Relaxed crystal structures

SnSi6 (P63/mmc), relaxed in r2SCAN:
{"group": "P6_3/mmc", "cell": {"a": 3.767, "c": 23.654}, "sites": [["Sn", "2c", "1/3", "2/3", 0.25], ["Si", "4e", 0, 0, 0.1561], ["Si", "4f", "1/3", "2/3", 0.0172], ["Si", "4f", "1/3", "2/3", 0.1169]]}

SnSi6 (P-1), relaxed in r2SCAN:
{"group": "P-1", "cell": {"a": 6.859, "b": 6.857, "c": 6.849, "alpha": 99.57, "beta": 99.6, "gamma": 99.65}, "sites": [["Sn", "2i", 0.4148, 0.2731, 0.1971], ["Si", "2i", 0.9862, 0.5631, 0.3462], ["Si", "2i", 0.5533, 0.8467, 0.4637], ["Si", "2i", 0.1223, 0.1212, 0.6245], ["Si", "2i", 0.7065, 0.3886, 0.769], ["Si", "2i", 0.2385, 0.6898, 0.9069], ["Si", "2i", 0.8536, 0.9931, 0.0672]]}

SnSi6 (Cmmm), relaxed in r2SCAN:
{"group": "Cmmm", "cell": {"a": 3.847, "b": 219.971, "c": 3.86}, "sites": [["Sn", "2a", 0, 0, 0], ["Sn", "4j", 0.5, 0.0084, 0.5], ["Sn", "4i", 0, 0.0161, 0], ["Sn", "4j", 0.5, 0.0243, 0.5], ["Sn", "4i", 0, 0.0331, 0], ["Sn", "4j", 0.5, 0.0411, 0.5], ["Si", "4i", 0.5, 0.0491, 0], ["Si", "4i", 0, 0.0552, 0], ["Si", "4j", 0, 0.0614, 0.5], ["Si", "4j", 0.5, 0.0676, 0.5], ["Si", "4i", 0.5, 0.0738, 0], ["Si", "4i", 0, 0.08, 0], ["Si", "4j", 0, 0.0862, 0.5], ["Si", "4j", 0.5, 0.0923, 0.5], ["Si", "4i", 0.5, 0.0985, 0], ["Si", "4i", 0, 0.1047, 0], ["Si", "4j", 0, 0.1109, 0.5], ["Si", "4j", 0.5, 0.1171, 0.5], ["Si", "4i", 0.5, 0.1233, 0], ["Si", "4i", 0, 0.1294, 0], ["Si", "4j", 0, 0.1356, 0.5], ["Si", "4j", 0.5, 0.1418, 0.5], ["Si", "4i", 0.5, 0.148, 0], ["Si", "4i", 0, 0.1542, 0], ["Si", "4j", 0, 0.1603, 0.5], ["Si", "4j", 0.5, 0.1665, 0.5], ["Si", "4i", 0.5, 0.1727, 0], ["Si", "4i", 0, 0.1789, 0], ["Si", "4j", 0, 0.1851, 0.5], ["Si", "4j", 0.5, 0.1913, 0.5], ["Si", "4i", 0.5, 0.1974, 0], ["Si", "4i", 0, 0.2036, 0], ["Si", "4j", 0, 0.2098, 0.5], ["Si", "4j", 0.5, 0.216, 0.5], ["Si", "4i", 0.5, 0.2222, 0], ["Si", "4i", 0, 0.2284, 0], ["Si", "4j", 0, 0.2345, 0.5], ["Si", "4j", 0.5, 0.2407, 0.5], ["Si", "4i", 0.5, 0.2469, 0]]}

SnSi6 (P-3m1), relaxed in r2SCAN:
{"group": "P-3m1", "cell": {"a": 3.87, "c": 126.656}, "sites": [["Sn", "1a", 0, 0, 0], ["Sn", "2c", 0, 0, 0.0801], ["Sn", "2d", "1/3", "2/3", 0.0162], ["Sn", "2d", "1/3", "2/3", 0.049], ["Sn", "2d", "1/3", "2/3", 0.9348], ["Sn", "2d", "1/3", "2/3", 0.9676], ["Si", "2c", 0, 0, 0.1008], ["Si", "2c", 0, 0, 0.1564], ["Si", "2c", 0, 0, 0.175], ["Si", "2c", 0, 0, 0.2307], ["Si", "2c", 0, 0, 0.2493], ["Si", "2c", 0, 0, 0.305], ["Si", "2c", 0, 0, 0.3236], ["Si", "2c", 0, 0, 0.3793], ["Si", "2c", 0, 0, 0.3979], ["Si", "2c", 0, 0, 0.4535], ["Si", "2c", 0, 0, 0.4722], ["Si", "2d", "1/3", "2/3", 0.1068], ["Si", "2d", "1/3", "2/3", 0.1255], ["Si", "2d", "1/3", "2/3", 0.1812], ["Si", "2d", "1/3", "2/3", 0.1998], ["Si", "2d", "1/3", "2/3", 0.2554], ["Si", "2d", "1/3", "2/3", 0.2741], ["Si", "2d", "1/3", "2/3", 0.3297], ["Si", "2d", "1/3", "2/3", 0.3484], ["Si", "2d", "1/3", "2/3", 0.404], ["Si", "2d", "1/3", "2/3", 0.4226], ["Si", "2d", "1/3", "2/3", 0.4783], ["Si", "2d", "1/3", "2/3", 0.4969], ["Si", "2d", "1/3", "2/3", 0.5526], ["Si", "2d", "1/3", "2/3", 0.5712], ["Si", "2d", "1/3", "2/3", 0.6269], ["Si", "2d", "1/3", "2/3", 0.6455], ["Si", "2d", "1/3", "2/3", 0.7012], ["Si", "2d", "1/3", "2/3", 0.7198], ["Si", "2d", "1/3", "2/3", 0.7755], ["Si", "2d", "1/3", "2/3", 0.7941], ["Si", "2d", "1/3", "2/3", 0.8497], ["Si", "2d", "1/3", "2/3", 0.8684]]}

SnSi6 (P-3m1), relaxed in r2SCAN:
{"group": "P-3m1", "cell": {"a": 3.88, "c": 46.178}, "sites": [["Sn", "2d", "1/3", "2/3", 0.022], ["Sn", "2c", 0, 0, 0.0617], ["Si", "2c", 0, 0, 0.1186], ["Si", "2d", "2/3", "1/3", 0.1352], ["Si", "2d", "2/3", "1/3", 0.1864], ["Si", "2d", "1/3", "2/3", 0.2031], ["Si", "2d", "1/3", "2/3", 0.2542], ["Si", "2c", 0, 0, 0.271], ["Si", "2c", 0, 0, 0.322], ["Si", "2d", "2/3", "1/3", 0.3388], ["Si", "2d", "2/3", "1/3", 0.3899], ["Si", "2d", "1/3", "2/3", 0.4066], ["Si", "2d", "1/3", "2/3", 0.4577], ["Si", "2c", 0, 0, 0.4745]]}

SnSi6 (P21/m), relaxed in r2SCAN:
{"group": "P2_1/m", "cell": {"a": 5.497, "b": 3.863, "c": 71.924, "beta": 90.12}, "sites": [["Sn", "2e", 0.2715, 0.25, -0.0065], ["Sn", "2e", 0.5485, 0.25, 0.0508], ["Sn", "2e", 0.2281, 0.75, 0.0257], ["Sn", "2e", 0.1761, 0.25, 0.0792], ["Sn", "2e", 0.7925, 0.75, 0.0777], ["Si", "2e", 0.3672, 0.25, 0.1124], ["Si", "2e", 0.6107, 0.75, 0.1117], ["Si", "2e", 0.1115, 0.25, 0.1383], ["Si", "2e", 0.8671, 0.75, 0.1379], ["Si", "2e", 0.3661, 0.25, 0.1647], ["Si", "2e", 0.6144, 0.75, 0.1645], ["Si", "2e", 0.1156, 0.25, 0.1913], ["Si", "2e", 0.8665, 0.75, 0.1912], ["Si", "2e", 0.3672, 0.25, 0.218], ["Si", "2e", 0.6163, 0.75, 0.2179], ["Si", "2e", 0.1171, 0.25, 0.2446], ["Si", "2e", 0.868, 0.75, 0.2446], ["Si", "2e", 0.3687, 0.25, 0.2713], ["Si", "2e", 0.6179, 0.75, 0.2712], ["Si", "2e", 0.1186, 0.25, 0.2979], ["Si", "2e", 0.8695, 0.75, 0.2979], ["Si", "2e", 0.3702, 0.25, 0.3246], ["Si", "2e", 0.6194, 0.75, 0.3246], ["Si", "2e", 0.1201, 0.25, 0.3513], ["Si", "2e", 0.871, 0.75, 0.3513], ["Si", "2e", 0.3717, 0.25, 0.3779], ["Si", "2e", 0.6208, 0.75, 0.3779], ["Si", "2e", 0.1215, 0.25, 0.4046], ["Si", "2e", 0.8726, 0.75, 0.4046], ["Si", "2e", 0.3741, 0.25, 0.4312], ["Si", "2e", 0.6214, 0.75, 0.4312], ["Si", "2e", 0.1189, 0.25, 0.4575], ["Si", "2e", 0.8782, 0.75, 0.4575], ["Si", "2e", 0.3761, 0.25, 0.4833], ["Si", "2e", 0.6225, 0.75, 0.4833]]}

SnSi6 (C2/m), relaxed in r2SCAN:
{"group": "C2/m", "cell": {"a": 143.476, "b": 3.864, "c": 5.468, "beta": 92.09}, "sites": [["Sn", "4i", 0.2469, 0.5, 0.2703], ["Sn", "4i", 0.275, 0.5, 0.5926], ["Sn", "4i", 0.2632, 0, 0.2386], ["Sn", "4i", 0.2896, 0.5, 0.2378], ["Sn", "4i", 0.2888, 0, 0.8505], ["Si", "4i", 0.3063, 0.5, 0.4429], ["Si", "4i", 0.3059, 0, 0.6868], ["Si", "4i", 0.3193, 0.5, 0.1992], ["Si", "4i", 0.3191, 0, 0.9542], ["Si", "4i", 0.3326, 0.5, 0.4655], ["Si", "4i", 0.3325, 0, 0.714], ["Si", "4i", 0.3459, 0.5, 0.2272], ["Si", "4i", 0.3459, 0, 0.9779], ["Si", "4i", 0.3593, 0.5, 0.4908], ["Si", "4i", 0.3593, 0, 0.74], ["Si", "4i", 0.3727, 0.5, 0.2529], ["Si", "4i", 0.3727, 0, 1.0036], ["Si", "4i", 0.3861, 0.5, 0.5164], ["Si", "4i", 0.3861, 0, 0.7657], ["Si", "4i", 0.3995, 0.5, 0.2785], ["Si", "4i", 0.3995, 0, 0.0292], ["Si", "4i", 0.4129, 0.5, 0.542], ["Si", "4i", 0.4129, 0, 0.7913], ["Si", "4i", 0.4263, 0.5, 0.3042], ["Si", "4i", 0.4263, 0, 0.0549], ["Si", "4i", 0.4397, 0.5, 0.5677], ["Si", "4i", 0.4397, 0, 0.817], ["Si", "4i", 0.4531, 0.5, 0.3298], ["Si", "4i", 0.4531, 0, 0.0805], ["Si", "4i", 0.4665, 0.5, 0.5933], ["Si", "4i", 0.4665, 0, 0.8426], ["Si", "4i", 0.4799, 0.5, 0.3554], ["Si", "4i", 0.4799, 0, 0.1061], ["Si", "4i", 0.4933, 0.5, 0.6189], ["Si", "4i", 0.4933, 0, 0.8682]]}

SnSi6 (C2/m), relaxed in r2SCAN:
{"group": "C2/m", "cell": {"a": 159.599, "b": 3.867, "c": 5.477, "beta": 91.89}, "sites": [["Sn", "2a", 0, 0, 0], ["Sn", "4i", 0.0077, 0.5, 0.6499], ["Sn", "4i", 0.0158, 0, 0.3157], ["Sn", "4i", 0.0307, 0.5, 0.3429], ["Sn", "4i", 0.0424, 0, 0.6008], ["Sn", "4i", 0.0431, 0.5, -0.0183], ["Si", "4i", 0.0579, 0.5, 0.1941], ["Si", "4i", 0.0577, 0, 0.4365], ["Si", "4i", 0.0696, 0.5, -0.0515], ["Si", "4i", 0.0695, 0, 0.7039], ["Si", "4i", 0.0816, 0.5, 0.2138], ["Si", "4i", 0.0815, 0, 0.462], ["Si", "4i", 0.0936, 0.5, -0.0259], ["Si", "4i", 0.0935, 0, 0.725], ["Si", "4i", 0.1056, 0.5, 0.2366], ["Si", "4i", 0.1056, 0, 0.4856], ["Si", "4i", 0.1176, 0.5, -0.0028], ["Si", "4i", 0.1176, 0, 0.7481], ["Si", "4i", 0.1297, 0.5, 0.2597], ["Si", "4i", 0.1297, 0, 0.5088], ["Si", "4i", 0.1417, 0.5, 0.0204], ["Si", "4i", 0.1417, 0, 0.7713], ["Si", "4i", 0.1537, 0.5, 0.2828], ["Si", "4i", 0.1537, 0, 0.5319], ["Si", "4i", 0.1658, 0.5, 0.0435], ["Si", "4i", 0.1658, 0, 0.7944], ["Si", "4i", 0.1778, 0.5, 0.306], ["Si", "4i", 0.1778, 0, 0.5551], ["Si", "4i", 0.1898, 0.5, 0.0667], ["Si", "4i", 0.1898, 0, 0.8175], ["Si", "4i", 0.2019, 0.5, 0.3291], ["Si", "4i", 0.2019, 0, 0.5782], ["Si", "4i", 0.2139, 0.5, 0.0898], ["Si", "4i", 0.2139, 0, 0.8407], ["Si", "4i", 0.2259, 0.5, 0.3523], ["Si", "4i", 0.2259, 0, 0.6014], ["Si", "4i", 0.238, 0.5, 0.113], ["Si", "4i", 0.238, 0, 0.8638], ["Si", "4i", 0.25, 0.5, 0.3754]]}

SnSi6 (P21/m), relaxed in r2SCAN:
{"group": "P2_1/m", "cell": {"a": 6.663, "b": 3.854, "c": 60.553, "beta": 89.98}, "sites": [["Sn", "2e", 0.1655, 0.25, 0.0001], ["Sn", "2e", 0.3386, 0.25, 0.0447], ["Sn", "2e", 0.6606, 0.75, 0.0444], ["Sn", "2e", 0.162, 0.25, 0.0882], ["Sn", "2e", 0.8383, 0.75, 0.0877], ["Si", "2e", 0.2492, 0.25, 0.1306], ["Si", "2e", 0.7531, 0.75, 0.1301], ["Si", "2e", 0.5849, 0.25, 0.1424], ["Si", "2e", 0.084, 0.75, 0.1439], ["Si", "2e", 0.5831, 0.25, 0.1816], ["Si", "2e", 0.0832, 0.75, 0.1826], ["Si", "2e", 0.9152, 0.25, 0.1952], ["Si", "2e", 0.418, 0.75, 0.1949], ["Si", "2e", 0.9156, 0.25, 0.2341], ["Si", "2e", 0.4175, 0.75, 0.2339], ["Si", "2e", 0.2501, 0.25, 0.2468], ["Si", "2e", 0.7499, 0.75, 0.2471], ["Si", "2e", 0.2501, 0.25, 0.2858], ["Si", "2e", 0.7498, 0.75, 0.286], ["Si", "2e", 0.5831, 0.25, 0.2989], ["Si", "2e", 0.0837, 0.75, 0.2988], ["Si", "2e", 0.5831, 0.25, 0.3378], ["Si", "2e", 0.0835, 0.75, 0.3378], ["Si", "2e", 0.9168, 0.25, 0.3507], ["Si", "2e", 0.4167, 0.75, 0.3508], ["Si", "2e", 0.9166, 0.25, 0.3897], ["Si", "2e", 0.4166, 0.75, 0.3897], ["Si", "2e", 0.25, 0.25, 0.4027], ["Si", "2e", 0.7501, 0.75, 0.4027], ["Si", "2e", 0.2499, 0.25, 0.4416], ["Si", "2e", 0.75, 0.75, 0.4416], ["Si", "2e", 0.5834, 0.25, 0.4546], ["Si", "2e", 0.0834, 0.75, 0.4546], ["Si", "2e", 0.5833, 0.25, 0.4935], ["Si", "2e", 0.0833, 0.75, 0.4935]]}

SnSi6 (P21/m), relaxed in r2SCAN:
{"group": "P2_1/m", "cell": {"a": 6.644, "b": 3.854, "c": 59.4, "beta": 88.52}, "sites": [["Sn", "2e", 0.104, 0.25, 0.0173], ["Sn", "2e", 0.6317, 0.25, 0.015], ["Sn", "2e", 0.5568, 0.75, 0.0536], ["Sn", "2e", 0.2666, 0.25, 0.0786], ["Sn", "2e", 0.921, 0.75, 0.0793], ["Si", "2e", 0.3295, 0.25, 0.1227], ["Si", "2e", 0.8372, 0.75, 0.1227], ["Si", "2e", 0.6637, 0.25, 0.135], ["Si", "2e", 0.1643, 0.75, 0.1367], ["Si", "2e", 0.6544, 0.25, 0.1751], ["Si", "2e", 0.1555, 0.75, 0.1762], ["Si", "2e", 0.984, 0.25, 0.1889], ["Si", "2e", 0.4874, 0.75, 0.1888], ["Si", "2e", 0.9757, 0.25, 0.2286], ["Si", "2e", 0.4779, 0.75, 0.2285], ["Si", "2e", 0.3075, 0.25, 0.2417], ["Si", "2e", 0.8075, 0.75, 0.242], ["Si", "2e", 0.2985, 0.25, 0.2814], ["Si", "2e", 0.7984, 0.75, 0.2816], ["Si", "2e", 0.6289, 0.25, 0.2948], ["Si", "2e", 0.1295, 0.75, 0.2948], ["Si", "2e", 0.6198, 0.25, 0.3345], ["Si", "2e", 0.1202, 0.75, 0.3345], ["Si", "2e", 0.9508, 0.25, 0.3477], ["Si", "2e", 0.4507, 0.75, 0.3478], ["Si", "2e", 0.9416, 0.25, 0.3874], ["Si", "2e", 0.4415, 0.75, 0.3875], ["Si", "2e", 0.2722, 0.25, 0.4007], ["Si", "2e", 0.7723, 0.75, 0.4007], ["Si", "2e", 0.2631, 0.25, 0.4404], ["Si", "2e", 0.7631, 0.75, 0.4404], ["Si", "2e", 0.5938, 0.25, 0.4537], ["Si", "2e", 0.0938, 0.75, 0.4537], ["Si", "2e", 0.5846, 0.25, 0.4934], ["Si", "2e", 0.0846, 0.75, 0.4934]]}

SnSi6 (C2/m), relaxed in r2SCAN:
{"group": "C2/m", "cell": {"a": 12.813, "b": 3.892, "c": 37.451, "beta": 93.32}, "sites": [["Sn", "4i", 0.0879, 0, 0.4307], ["Sn", "4i", 0.1296, 0, 0.5811], ["Sn", "4i", 0.283, 0, 0.5291], ["Si", "4i", 0.0096, 0, 0.06], ["Si", "4i", 0.0532, 0, 0.7652], ["Si", "4i", 0.0725, 0, 0.8852], ["Si", "4i", 0.1303, 0, 0.2459], ["Si", "4i", 0.1504, 0, 0.3653], ["Si", "4i", 0.1355, 0, 0.7104], ["Si", "4i", 0.1932, 0, 0.0711], ["Si", "4i", 0.2125, 0, 0.1911], ["Si", "4i", 0.2561, 0, 0.8963], ["Si", "4i", 0.2754, 0, 0.0163], ["Si", "4i", 0.3313, 0, 0.3758], ["Si", "4i", 0.319, 0, 0.7214], ["Si", "4i", 0.3382, 0, 0.8415], ["Si", "4i", 0.396, 0, 0.2022], ["Si", "4i", 0.4163, 0, 0.3221], ["Si", "4i", 0.4014, 0, 0.6666], ["Si", "4i", 0.4589, 0, 0.0274], ["Si", "4i", 0.4782, 0, 0.1474]]}
